Relaxed point defects in TaGaIrLi (F-43m)

Each is one defect in a periodic cell, named by the atoms that it adds and removes. Nearby atoms may have rearranged, and its site needn't be the most stable one. Unless it was free, the lattice is the bulk crystal's, which may come from another functional.

One interstitial Ta atom (Ga13Ir13Li13Ta14, charge +2, atomic moments summing to 2.3 μB), loosely relaxed in r2SCAN+rVV10:
53
Lattice="9.1507 -3.0502 0 0 -9.1507 -3.0502 -3.0502 0 -9.1507" pbc="T T T"
Li 4.484 -10.623 -10.726
Ir -1.613 -7.577 -10.671
Li 1.415 -7.645 -10.689
Ir 4.48 -7.539 -10.733
Ta -0.09 -9.138 -9.192
Ga 2.952 -9.118 -9.229
Ta 6.005 -9.1 -9.199
Ga -0.048 -6.066 -9.217
Ta 2.947 -6.068 -9.187
Ta -0.065 -3.033 -9.209
Ga 2.98 -3.042 -9.225
Ga 6.098 -6.179 -9.13
Ir 4.466 -10.617 -7.704
Ir 1.423 -7.615 -7.687
Li 4.448 -7.64 -7.679
Li -1.54 -7.543 -7.723
Ir -1.56 -4.595 -7.683
Li 1.419 -4.547 -7.686
Ir 4.513 -4.544 -7.667
Li -1.582 -1.524 -7.695
Ir 1.413 -1.479 -7.71
Ta 2.922 -9.146 -6.175
Ga 6.025 -9.116 -6.161
Ga 2.927 -6.115 -6.209
Ta 6.05 -6.129 -6.201
Ga -0.078 -3.034 -6.159
Ta 2.929 -2.981 -6.207
Ga 6.062 -2.987 -6.183
Ga -0.116 -9.158 -6.143
Ta -0.057 -6.081 -6.146
Ir 4.424 -7.663 -4.689
Li 1.436 -7.627 -4.67
Li 7.602 -7.648 -4.652
Li 1.42 -1.498 -4.657
Li 4.438 -10.598 -4.602
Ir 7.586 -10.613 -4.583
Ir 7.527 -4.569 -4.645
Ir 1.452 -4.544 -4.632
Ta 4.514 -4.547 -4.608
Ga 5.918 -6.39 -3.216
Ta 6.011 -9.154 -3.104
Ga 2.951 -9.126 -3.099
Ta 2.921 -6.117 -3.074
Ga -0.071 -6.042 -3.088
Ta -0.065 -3.022 -3.121
Ga 2.914 -2.979 -3.062
Ta 6.019 -2.848 -3.107
Ta 9.136 -12.077 -3.025
Li 6.918 -4.811 -2.255
Li 1.452 -4.557 -1.568
Ir 4.5 -4.545 -1.601
Ir 1.433 -1.503 -1.544
Li 8.011 -4.558 -1.038

One interstitial Ta atom (Ga13Ir13Li13Ta14, charge +4, atomic moments summing to 0.8 μB), loosely relaxed in r2SCAN+rVV10:
53
Lattice="9.1507 -3.0502 0 0 -9.1507 -3.0502 -3.0502 0 -9.1507" pbc="T T T"
Li 4.479 -10.629 -10.723
Li 1.419 -7.657 -10.686
Ir -1.601 -7.569 -10.679
Ir 4.474 -7.536 -10.732
Ta -0.081 -9.141 -9.189
Ga 2.954 -9.107 -9.222
Ta 5.992 -9.087 -9.196
Ga -0.044 -6.057 -9.21
Ta 2.937 -6.063 -9.183
Ta -0.052 -3.044 -9.205
Ga 2.969 -3.042 -9.227
Ga 6.09 -6.163 -9.139
Ir 4.466 -10.627 -7.713
Ir 1.426 -7.606 -7.684
Li 4.44 -7.627 -7.679
Li -1.527 -7.53 -7.744
Ir -1.57 -4.575 -7.68
Li 1.424 -4.552 -7.67
Li -1.578 -1.539 -7.689
Ir 1.43 -1.49 -7.687
Ir 4.505 -4.542 -7.645
Ta 2.932 -9.146 -6.181
Ga 6.025 -9.107 -6.17
Ga 2.94 -6.104 -6.197
Ta 6.05 -6.141 -6.2
Ga -0.079 -3.037 -6.152
Ta 2.926 -2.984 -6.205
Ga 6.055 -2.992 -6.196
Ga -0.104 -9.158 -6.15
Ta -0.056 -6.079 -6.145
Ir 4.417 -7.654 -4.683
Li 7.605 -7.66 -4.655
Li 1.432 -7.639 -4.69
Ir 7.513 -4.568 -4.654
Li 1.421 -1.495 -4.662
Li 4.45 -10.612 -4.613
Ir 7.592 -10.615 -4.579
Ir 1.467 -4.551 -4.63
Ta 4.547 -4.518 -4.518
Ga 5.935 -6.416 -3.22
Ga 2.959 -9.155 -3.098
Ta 6.01 -9.168 -3.105
Ta 2.887 -6.161 -3.073
Ga -0.081 -6.043 -3.087
Ta -0.068 -3.023 -3.123
Ga 2.891 -2.962 -3.073
Ta 6.053 -2.811 -3.12
Ta 9.142 -12.088 -3.033
Li 6.924 -4.804 -2.285
Li 1.446 -4.553 -1.569
Ir 4.491 -4.547 -1.644
Ir 1.433 -1.507 -1.544
Li 7.954 -4.537 -1.026

One interstitial Ta atom (Ga13Ir13Li13Ta14, charge -2, atomic moments summing to 0.8 μB), loosely relaxed in r2SCAN+rVV10:
53
Lattice="9.1507 -3.0502 0 0 -9.1507 -3.0502 -3.0502 0 -9.1507" pbc="T T T"
Li 5.053 -10.254 -11.112
Ir -1.552 -7.597 -10.684
Li 1.379 -7.646 -10.692
Ir 4.596 -7.704 -10.634
Ga 2.983 -3.086 -9.279
Ga 6.071 -6.157 -9.167
Ta -0.081 -9.179 -9.105
Ta 6.045 -9.197 -9.101
Ga 2.947 -8.99 -9.087
Ga -0.05 -6.099 -9.106
Ta 2.973 -6.121 -9.116
Ta -0.063 -3.1 -9.102
Ta 6.005 -3.059 -9.136
Ir 4.567 -4.72 -7.741
Li -1.593 -1.565 -7.663
Ir 1.296 -1.451 -7.691
Li 4.583 -7.653 -7.609
Ir 1.428 -7.628 -7.594
Ir -1.603 -4.581 -7.601
Li -1.55 -7.624 -7.541
Ir 4.556 -10.547 -7.44
Li 1.807 -4.233 -7.25
Ta 3.636 -2.221 -6.841
Ga -0.048 -9.189 -6.098
Ta 2.962 -9.158 -6.054
Ga 2.981 -6.282 -6.099
Ta -0.054 -6.058 -6.105
Ta 6 -6.094 -6.065
Ga -0.111 -3.042 -6.094
Ga 6.176 -3.024 -6.131
Ga 6.069 -9.122 -6.025
Ta 3.756 -3.895 -5.274
Li 1.781 -1.862 -4.875
Ir 7.609 -10.643 -4.574
Li 1.407 -7.659 -4.563
Li 7.558 -7.64 -4.571
Li 4.48 -10.639 -4.527
Ir 4.533 -7.641 -4.5
Ir 1.365 -4.569 -4.543
Ir 7.539 -4.604 -4.509
Li 5.026 -5.082 -3.983
Ga 0.059 -5.99 -3.163
Ga 2.924 -9.115 -3.064
Ta 2.979 -6.077 -3.053
Ta -0.04 -3.025 -3.052
Ta 6.042 -9.213 -3.005
Ta 6.003 -3.04 -3.031
Ga 6.213 -6.33 -2.866
Ga 2.968 -3.053 -2.867
Li 1.427 -4.619 -1.468
Ir 4.538 -4.649 -1.494
Li 7.578 -4.616 -1.523
Ir 1.449 -1.524 -1.494

One interstitial Ir atom (Ga13Ir14Li13Ta13, charge +1), loosely relaxed in r2SCAN+rVV10:
53
Lattice="9.1507 -3.0502 0 0 -9.1507 -3.0502 -3.0502 0 -9.1507" pbc="T T T"
Ta 6.023 -12.141 -12.188
Li 4.582 -10.589 -10.69
Li 1.484 -7.654 -10.675
Ir -1.588 -7.612 -10.645
Ir 4.586 -7.635 -10.646
Ga 3.004 -9.134 -9.176
Ga -0.021 -6.125 -9.188
Ta 3.022 -6.095 -9.167
Ga 6.087 -6.089 -9.182
Ga 3.004 -3.022 -9.219
Ta -0.029 -9.124 -9.147
Ta 6.08 -9.129 -9.145
Ta -0.016 -3.019 -9.105
Li -1.563 -7.621 -7.653
Li 4.527 -7.629 -7.683
Li 1.435 -4.672 -7.695
Ir -1.516 -4.585 -7.68
Ir 4.543 -4.58 -7.7
Li -1.541 -1.419 -7.687
Ir 1.437 -1.413 -7.699
Ir 4.534 -10.518 -7.636
Ir 1.502 -7.595 -7.624
Ta 2.955 -3.007 -6.362
Ta 6.171 -6.155 -6.274
Ga -0.039 -9.132 -6.114
Ta 3.033 -9.078 -6.109
Ga 6.093 -9.148 -6.128
Ta -0.072 -6.105 -6.117
Ga 3.094 -6.065 -6.074
Ga 6.017 -3.115 -6.065
Ga -0.018 -3.024 -6.147
Li 4.621 -10.604 -4.563
Ir 7.579 -10.646 -4.595
Li 1.441 -7.619 -4.601
Ir 4.611 -7.632 -4.588
Li 7.583 -7.614 -4.608
Ir 1.333 -4.599 -4.626
Ir 7.655 -4.605 -4.582
Li 1.557 -1.561 -4.609
Li 5.262 -5.245 -4.528
Ir 3.821 -3.871 -4.306
Ga 2.993 -9.072 -3.073
Ta 6.094 -9.13 -3.06
Ga -0.03 -6.103 -3.06
Ta 3.035 -6.121 -3.101
Ta -0.036 -3.064 -3.069
Ta 6.083 -3.071 -3.103
Ga 6.177 -6.203 -2.868
Ga 2.845 -2.821 -2.593
Li 1.496 -4.647 -1.499
Ir 4.552 -4.582 -1.517
Li 7.641 -4.549 -1.518
Ir 1.41 -1.395 -1.442

One interstitial Ir atom (Ga13Ir14Li13Ta13, charge +3), loosely relaxed in r2SCAN+rVV10:
53
Lattice="9.1507 -3.0502 0 0 -9.1507 -3.0502 -3.0502 0 -9.1507" pbc="T T T"
Ta 6.006 -12.156 -12.195
Li 4.577 -10.599 -10.693
Ir -1.579 -7.625 -10.667
Ir 4.564 -7.597 -10.682
Li 1.542 -7.683 -10.619
Ga 3.025 -9.135 -9.17
Ta 6.084 -9.141 -9.189
Ga -0.027 -6.146 -9.194
Ta 3.03 -6.081 -9.174
Ga 6.099 -6.101 -9.204
Ga 3.026 -3.048 -9.168
Ta -0.019 -9.138 -9.14
Ta -0.015 -3.036 -9.066
Ir 4.509 -10.603 -7.662
Li -1.6 -7.655 -7.675
Li 4.564 -7.634 -7.724
Ir -1.527 -4.613 -7.698
Ir 4.567 -4.613 -7.666
Li -1.568 -1.435 -7.665
Ir 1.515 -7.599 -7.638
Li 1.452 -4.66 -7.649
Ir 1.486 -1.465 -7.638
Ta 3.084 -3.045 -6.297
Ga 6.071 -9.176 -6.156
Ta 6.186 -6.201 -6.244
Ga -0.063 -9.147 -6.138
Ta 3.031 -9.034 -6.119
Ta -0.112 -6.148 -6.149
Ga 3.082 -6.103 -6.112
Ga 6.082 -3.062 -6.131
Ga -0.043 -3.037 -6.137
Li 5.066 -4.988 -4.856
Ir 1.255 -4.66 -4.656
Ir 7.538 -10.677 -4.598
Li 7.593 -7.663 -4.61
Li 1.416 -7.633 -4.579
Ir 4.62 -7.64 -4.604
Ir 7.599 -4.593 -4.602
Li 1.614 -1.587 -4.561
Li 4.756 -10.492 -4.412
Ir 3.49 -3.954 -4.035
Ta 3.119 -6.238 -3.056
Ga -0.064 -6.128 -3.062
Ta -0.067 -3.062 -3.084
Ta 6.019 -3.07 -3.097
Ga 3 -9.113 -3.048
Ta 6.108 -9.111 -3.02
Ga 6.13 -6.136 -3.029
Ga 3.17 -2.456 -2.457
Li 1.608 -4.561 -1.616
Ir 4.537 -4.562 -1.491
Li 7.613 -4.555 -1.541
Ir 1.385 -1.394 -1.461

One interstitial Ir atom (Ga13Ir14Li13Ta13, charge -1), loosely relaxed in r2SCAN+rVV10:
53
Lattice="9.1507 -3.0502 0 0 -9.1507 -3.0502 -3.0502 0 -9.1507" pbc="T T T"
Ta 5.998 -12.14 -12.166
Li 4.545 -10.639 -10.654
Li 1.508 -7.651 -10.683
Ir -1.582 -7.629 -10.662
Ir 4.566 -7.621 -10.67
Ga 3.016 -9.155 -9.167
Ta 6.077 -9.155 -9.174
Ta -0.024 -9.139 -9.161
Ga -0.018 -6.135 -9.214
Ta 3.025 -6.1 -9.18
Ga 6.089 -6.11 -9.19
Ga 3.019 -3.036 -9.166
Ta -0.019 -3.019 -9.089
Li -1.567 -7.636 -7.679
Ir 1.502 -7.627 -7.664
Li 4.537 -7.645 -7.704
Li 1.453 -4.683 -7.68
Ir -1.509 -4.616 -7.704
Ir 4.554 -4.608 -7.665
Li -1.573 -1.423 -7.672
Ir 1.47 -1.44 -7.673
Ir 4.551 -10.529 -7.622
Ta 6.185 -6.201 -6.268
Ta 2.978 -3.077 -6.247
Ga 6.106 -9.161 -6.133
Ga -0.053 -9.139 -6.142
Ta 3.026 -9.042 -6.096
Ta -0.063 -6.141 -6.146
Ga 3.037 -6.1 -6.101
Ga 6.033 -3.053 -6.087
Ga -0.01 -3.036 -6.143
Li 5.159 -5.086 -4.796
Ir 7.567 -10.654 -4.581
Li 1.406 -7.633 -4.578
Ir 4.621 -7.634 -4.597
Li 7.617 -7.643 -4.598
Ir 1.289 -4.643 -4.648
Ir 7.633 -4.604 -4.615
Li 1.571 -1.551 -4.587
Li 4.719 -10.558 -4.506
Ir 3.724 -3.904 -4.096
Ga 3.004 -9.099 -3.065
Ta 3.045 -6.15 -3.114
Ta 6.073 -3.081 -3.106
Ta -0.043 -3.049 -3.064
Ta 6.109 -9.121 -3.042
Ga -0.034 -6.109 -3.044
Ga 6.134 -6.133 -2.977
Ga 2.98 -2.566 -2.533
Li 1.567 -4.606 -1.572
Ir 4.563 -4.559 -1.466
Li 7.626 -4.55 -1.523
Ir 1.344 -1.372 -1.423

One interstitial Ir atom (Ga13Ir14Li13Ta13, charge -3), loosely relaxed in r2SCAN+rVV10:
53
Lattice="9.1507 -3.0502 0 0 -9.1507 -3.0502 -3.0502 0 -9.1507" pbc="T T T"
Ta 5.979 -12.113 -12.126
Li 1.536 -7.647 -10.701
Ir 4.535 -7.62 -10.68
Li 4.505 -10.6 -10.63
Ir -1.575 -7.636 -10.647
Ta -0.023 -9.139 -9.183
Ga 2.995 -9.145 -9.171
Ta 6.073 -9.145 -9.165
Ga 0.01 -6.154 -9.223
Ta 3.03 -6.113 -9.162
Ga 6.09 -6.133 -9.192
Ta 0.001 -3.02 -9.122
Ga 3.046 -3.025 -9.14
Li 4.508 -7.651 -7.674
Li -1.513 -7.608 -7.686
Ir -1.449 -4.639 -7.729
Li 1.498 -4.65 -7.688
Ir 1.48 -1.459 -7.669
Li -1.563 -1.43 -7.69
Ir 4.512 -10.446 -7.621
Ir 1.493 -7.625 -7.648
Ir 4.573 -4.66 -7.649
Ta 6.245 -6.256 -6.3
Ga 0.021 -3.046 -6.159
Ga 6.117 -9.184 -6.139
Ga -0.059 -9.128 -6.14
Ta 3.001 -9.058 -6.078
Ta -0.022 -6.101 -6.113
Ga 3 -6.096 -6.078
Ta 3.06 -3.122 -6.142
Ga 6.013 -3.038 -6.067
Li 5.056 -5.13 -5.047
Ir 7.634 -4.622 -4.663
Li 1.508 -1.512 -4.656
Li 4.636 -10.668 -4.628
Ir 7.611 -10.599 -4.559
Ir 4.629 -7.644 -4.63
Li 7.626 -7.643 -4.56
Ir 1.309 -4.553 -4.569
Li 1.414 -7.627 -4.536
Ir 3.941 -3.905 -3.976
Ga 3.03 -9.1 -3.073
Ta 6.085 -9.139 -3.068
Ta 3.112 -6.112 -3.114
Ta 6.128 -3.108 -3.115
Ga -0.013 -6.085 -3.018
Ga 6.078 -6.085 -3.035
Ta -0.087 -3.016 -3.039
Ga 2.654 -2.654 -2.701
Li 1.546 -4.654 -1.541
Li 7.616 -4.547 -1.452
Ir 4.595 -4.566 -1.364
Ir 1.31 -1.332 -1.375

One interstitial Ir atom (Ga13Ir14Li13Ta13, charge +2, atomic moments summing to 0.9 μB), loosely relaxed in r2SCAN+rVV10:
53
Lattice="9.1507 -3.0502 0 0 -9.1507 -3.0502 -3.0502 0 -9.1507" pbc="T T T"
Li 4.593 -10.616 -10.692
Ir -1.564 -7.607 -10.706
Li 1.321 -7.703 -10.624
Ir 4.653 -7.71 -10.556
Ta -0.05 -9.114 -9.17
Ga 2.984 -9.132 -9.164
Ga -0.043 -6.081 -9.186
Ta -0.054 -3.025 -9.202
Ga 3.001 -3.012 -9.203
Ta 6.107 -9.186 -9.117
Ta 3.019 -6.075 -9.093
Ga 6.068 -6.052 -9.149
Li 4.583 -7.646 -7.657
Li 1.413 -4.566 -7.689
Li -1.511 -1.445 -7.712
Ir 1.397 -1.428 -7.747
Ir 4.478 -10.645 -7.64
Li -1.481 -7.603 -7.621
Ir 1.481 -7.592 -7.636
Ir -1.549 -4.544 -7.645
Ir 4.491 -4.496 -7.648
Ta 2.844 -2.875 -6.262
Ga 2.951 -6.124 -6.16
Ta 6.111 -6.028 -6.196
Ga -0.058 -3.004 -6.153
Ga -0.028 -9.102 -6.084
Ta 3.009 -9.103 -6.115
Ga 6.061 -9.119 -6.129
Ta -0.053 -6.047 -6.111
Ga 6.107 -3.014 -6.117
Ir 4.18 -4.322 -4.805
Li 4.525 -10.648 -4.611
Ir 7.572 -10.625 -4.603
Li 1.45 -7.595 -4.596
Ir 4.597 -7.527 -4.591
Li 7.551 -7.547 -4.59
Ir 1.395 -4.511 -4.611
Ir 7.719 -4.518 -4.587
Li 1.43 -1.464 -4.535
Li 5.706 -5.243 -3.907
Ta 9.089 -12.166 -3.077
Ta 6.061 -9.166 -3.083
Ga 2.984 -9.071 -3.138
Ga -0.023 -6.085 -3.074
Ta 2.993 -6.043 -3.088
Ta 6.1 -2.966 -3.088
Ta -0.047 -3.032 -3.045
Ga 2.936 -2.986 -2.999
Ga 6.049 -6.556 -2.575
Ir 4.588 -4.577 -1.577
Li 7.542 -4.572 -1.577
Li 1.434 -4.59 -1.508
Ir 1.473 -1.484 -1.536

One interstitial Ir atom (Ga13Ir14Li13Ta13, charge -2, atomic moments summing to 0.8 μB), loosely relaxed in r2SCAN+rVV10:
53
Lattice="9.1507 -3.0502 0 0 -9.1507 -3.0502 -3.0502 0 -9.1507" pbc="T T T"
Ta 5.99 -12.114 -12.131
Ir -1.566 -7.619 -10.651
Li 1.529 -7.646 -10.695
Ir 4.54 -7.622 -10.681
Li 4.516 -10.597 -10.644
Ta -0.022 -9.138 -9.178
Ga 3 -9.145 -9.173
Ta 6.075 -9.144 -9.165
Ga 0.011 -6.141 -9.212
Ta 3.028 -6.106 -9.168
Ga 6.083 -6.126 -9.186
Ta -0.006 -3.022 -9.118
Ga 3.038 -3.022 -9.148
Li -1.515 -7.595 -7.684
Ir 1.498 -7.629 -7.651
Li 4.508 -7.649 -7.679
Ir -1.464 -4.63 -7.713
Li 1.494 -4.635 -7.679
Ir 4.563 -4.639 -7.651
Ir 1.48 -1.465 -7.668
Li -1.559 -1.435 -7.684
Ir 4.536 -10.47 -7.64
Ta 6.229 -6.239 -6.287
Ta 3.05 -3.094 -6.162
Ga 6.113 -9.177 -6.132
Ga -0.051 -9.127 -6.134
Ta 3.009 -9.074 -6.089
Ta -0.015 -6.104 -6.115
Ga 3.002 -6.105 -6.093
Ga 0.015 -3.044 -6.149
Ga 6.035 -3.039 -6.082
Li 5.055 -5.13 -4.999
Li 1.51 -1.519 -4.654
Li 4.62 -10.682 -4.628
Ir 7.608 -10.607 -4.56
Ir 4.61 -7.646 -4.625
Li 7.624 -7.65 -4.572
Ir 1.342 -4.562 -4.576
Ir 7.636 -4.614 -4.648
Li 1.433 -7.635 -4.545
Ir 3.939 -3.876 -3.988
Ga 3.028 -9.103 -3.065
Ta 6.081 -9.139 -3.068
Ta 3.095 -6.115 -3.11
Ta 6.141 -3.083 -3.108
Ga -0.015 -6.087 -3.028
Ga 6.089 -6.1 -3.026
Ta -0.09 -3.023 -3.043
Ga 2.627 -2.713 -2.682
Li 1.527 -4.67 -1.526
Li 7.622 -4.544 -1.465
Ir 4.587 -4.562 -1.396
Ir 1.324 -1.335 -1.376

One interstitial Ga atom (Ga14Ir13Li13Ta13, charge +1), loosely relaxed in r2SCAN+rVV10:
53
Lattice="9.1507 -3.0502 0 0 -9.1507 -3.0502 -3.0502 0 -9.1507" pbc="T T T"
Ta 6.01 -12.133 -12.147
Li 4.524 -10.616 -10.67
Ir -1.549 -7.615 -10.671
Li 1.541 -7.65 -10.686
Ir 4.539 -7.623 -10.674
Ga 3.012 -9.151 -9.16
Ta -0.013 -9.145 -9.178
Ga 0.01 -6.125 -9.211
Ta 3.012 -6.089 -9.176
Ga 6.068 -6.123 -9.171
Ga 3.036 -3.037 -9.176
Ta 6.064 -9.168 -9.147
Ta -0.027 -3.015 -9.115
Li -1.486 -7.598 -7.682
Li 4.507 -7.639 -7.666
Ir -1.477 -4.634 -7.693
Li 1.492 -4.612 -7.685
Ir 4.555 -4.619 -7.651
Ir 1.505 -1.505 -7.651
Li -1.555 -1.444 -7.674
Ir 4.479 -10.615 -7.584
Ir 1.497 -7.616 -7.646
Ta 6.239 -6.243 -6.272
Ta 3.037 -3.062 -6.187
Ga 6.09 -9.182 -6.138
Ga -0.04 -9.13 -6.134
Ta 2.996 -9.071 -6.086
Ta 0.003 -6.086 -6.101
Ga 2.997 -6.106 -6.116
Ga 0.019 -3.054 -6.126
Ga 6.07 -3.028 -6.112
Li 5.003 -5.076 -5.089
Li 4.606 -10.659 -4.605
Ir 7.61 -10.625 -4.588
Li 7.63 -7.653 -4.563
Li 1.438 -7.64 -4.551
Ir 4.6 -7.636 -4.626
Ir 7.625 -4.596 -4.638
Li 1.491 -1.512 -4.637
Ir 1.452 -4.503 -4.508
Ga 3.946 -3.934 -3.956
Ga 3.049 -9.117 -3.064
Ta 6.087 -9.137 -3.071
Ta 3.06 -6.156 -3.075
Ga 6.082 -6.097 -3.054
Ta 6.165 -3.05 -3.088
Ga -0.013 -6.084 -3.034
Ta -0.096 -3.019 -3.029
Ga 2.674 -2.716 -2.741
Li 1.505 -4.639 -1.516
Li 7.617 -4.557 -1.478
Ir 4.519 -4.503 -1.485
Ir 1.365 -1.375 -1.405

One interstitial Ga atom (Ga14Ir13Li13Ta13, charge +3), loosely relaxed in r2SCAN+rVV10:
53
Lattice="9.1507 -3.0502 0 0 -9.1507 -3.0502 -3.0502 0 -9.1507" pbc="T T T"
Ta 6.006 -12.158 -12.173
Li 4.542 -10.637 -10.684
Li 1.529 -7.664 -10.665
Ir -1.571 -7.631 -10.668
Ir 4.56 -7.613 -10.671
Ta -0.012 -9.157 -9.158
Ga 3.02 -9.154 -9.163
Ta 6.069 -9.169 -9.17
Ga -0.023 -6.122 -9.21
Ta 3.014 -6.081 -9.198
Ga 6.078 -6.109 -9.178
Ga 3.024 -3.058 -9.187
Ta -0.026 -3.043 -9.086
Li -1.538 -7.626 -7.694
Ir 1.502 -7.606 -7.666
Li 4.54 -7.623 -7.713
Li 1.476 -4.663 -7.658
Ir -1.519 -4.619 -7.688
Ir 4.539 -4.602 -7.661
Li -1.568 -1.456 -7.667
Ir 1.504 -1.496 -7.653
Ir 4.489 -10.705 -7.61
Ta 2.989 -3.049 -6.25
Ga 6.086 -9.17 -6.153
Ta 6.178 -6.208 -6.242
Ga -0.05 -9.136 -6.148
Ta 3.01 -9.032 -6.115
Ta -0.041 -6.126 -6.133
Ga 3.044 -6.118 -6.132
Ga 6.071 -3.06 -6.13
Ga -0.01 -3.046 -6.131
Li 5.046 -4.971 -4.882
Ir 7.574 -10.653 -4.591
Li 7.626 -7.656 -4.602
Li 1.398 -7.649 -4.584
Ir 4.596 -7.632 -4.609
Ir 1.43 -4.595 -4.607
Ir 7.621 -4.599 -4.614
Li 1.558 -1.566 -4.571
Li 4.764 -10.528 -4.467
Ga 3.628 -3.922 -3.953
Ga 3.023 -9.135 -3.056
Ta 3 -6.24 -3.063
Ta -0.05 -3.045 -3.063
Ta 6.124 -3.043 -3.082
Ta 6.112 -9.108 -3.041
Ga -0.032 -6.104 -3.05
Ga 6.122 -6.132 -3.049
Ga 3.082 -2.45 -2.491
Li 1.551 -4.569 -1.583
Ir 4.508 -4.526 -1.594
Li 7.628 -4.569 -1.532
Ir 1.35 -1.393 -1.447

One interstitial Ga atom (Ga14Ir13Li13Ta13, charge -1), loosely relaxed in r2SCAN+rVV10:
53
Lattice="9.1507 -3.0502 0 0 -9.1507 -3.0502 -3.0502 0 -9.1507" pbc="T T T"
Li 4.609 -10.531 -10.692
Ir -1.562 -7.604 -10.679
Li 1.495 -7.628 -10.681
Ir 4.568 -7.621 -10.689
Ga 3.018 -9.146 -9.169
Ga -0.024 -6.163 -9.176
Ta 3.045 -6.129 -9.158
Ga 6.114 -6.127 -9.193
Ga 3.03 -3.022 -9.214
Ta 6.078 -9.151 -9.135
Ta -0.022 -9.146 -9.149
Ta -0.011 -3.027 -9.013
Li 1.449 -4.743 -7.676
Ir -1.502 -4.635 -7.657
Ir 4.609 -4.645 -7.701
Li -1.577 -1.399 -7.693
Ir 1.462 -1.407 -7.675
Ir 4.525 -10.543 -7.63
Li -1.57 -7.658 -7.626
Ir 1.503 -7.635 -7.626
Li 4.527 -7.65 -7.648
Ta 3.029 -3.055 -6.458
Ta 6.201 -6.198 -6.267
Ga 6.072 -9.176 -6.123
Ga -0.06 -9.149 -6.141
Ta 2.998 -9.095 -6.098
Ta -0.043 -6.121 -6.094
Ga 3.022 -6.085 -6.119
Ga 0.025 -3.038 -6.116
Ga 6.049 -3.025 -6.119
Li 5.039 -5.057 -4.89
Ir 7.573 -10.643 -4.6
Li 1.495 -7.591 -4.567
Ir 4.591 -7.607 -4.624
Li 7.619 -7.625 -4.585
Ir 1.366 -4.565 -4.578
Ir 7.598 -4.604 -4.617
Li 1.661 -1.666 -4.596
Li 4.611 -10.586 -4.539
Ga 3.693 -3.728 -4.269
Ga 3.01 -9.059 -3.078
Ta 6.082 -9.108 -3.067
Ga -0.013 -6.092 -3.069
Ta 3.114 -6.031 -3.095
Ta 6.011 -3.125 -3.09
Ta -0.047 -3.022 -3.054
Ta 9.069 -12.12 -3.039
Ga 6.106 -6.122 -3.016
Ga 2.896 -2.894 -2.426
Li 1.491 -4.676 -1.484
Li 7.622 -4.559 -1.499
Ir 4.593 -4.617 -1.393
Ir 1.38 -1.372 -1.447

One interstitial Ga atom (Ga14Ir13Li13Ta13, charge -3), loosely relaxed in r2SCAN+rVV10:
53
Lattice="9.1507 -3.0502 0 0 -9.1507 -3.0502 -3.0502 0 -9.1507" pbc="T T T"
Ta 5.87 -11.985 -12.014
Li 1.561 -7.636 -10.685
Ir 4.542 -7.639 -10.71
Li 4.463 -10.478 -10.579
Ir -1.496 -7.571 -10.644
Ta 0.017 -9.164 -9.185
Ta 6.105 -9.125 -9.185
Ga 0.058 -6.1 -9.211
Ta 3.045 -6.118 -9.169
Ga 6.094 -6.144 -9.186
Ga 2.997 -3.072 -9.193
Ga 3.022 -9.137 -9.133
Ta -0.059 -2.973 -9.115
Ir 4.604 -10.611 -7.738
Li 4.529 -7.679 -7.652
Li -1.492 -7.598 -7.715
Ir 1.496 -7.646 -7.658
Ir -1.491 -4.633 -7.687
Li 1.481 -4.641 -7.69
Li -1.622 -1.405 -7.691
Ir 4.554 -4.674 -7.626
Ir 1.546 -1.505 -7.643
Ga 6.077 -9.19 -6.186
Ta 6.197 -6.214 -6.235
Ta 3.09 -3.117 -6.243
Ga -0.031 -9.163 -6.144
Ta 2.983 -9.152 -6.063
Ga 3.005 -6.177 -6.137
Ta -0.024 -6.123 -6.13
Ga 0.035 -3.084 -6.142
Ga 6.094 -3.035 -6.122
Li 4.88 -4.961 -4.956
Li 4.655 -10.783 -4.704
Ir 4.621 -7.649 -4.654
Ir 1.464 -4.66 -4.667
Ir 7.641 -4.618 -4.675
Li 1.632 -1.669 -4.672
Ir 7.545 -10.621 -4.625
Li 7.662 -7.648 -4.585
Li 1.408 -7.668 -4.546
Ga 3.708 -3.706 -3.781
Ta 6.181 -3.103 -3.163
Ta 6.078 -9.152 -3.095
Ga 3.056 -9.125 -3.061
Ta 3.116 -6.185 -3.136
Ga 0.003 -6.066 -3.073
Ga 6.133 -6.121 -3.083
Ta -0.02 -3.007 -3.013
Ga 2.471 -2.506 -2.444
Li 1.653 -4.68 -1.61
Ir 4.649 -4.636 -1.534
Li 7.648 -4.529 -1.441
Ir 1.132 -1.137 -1.157
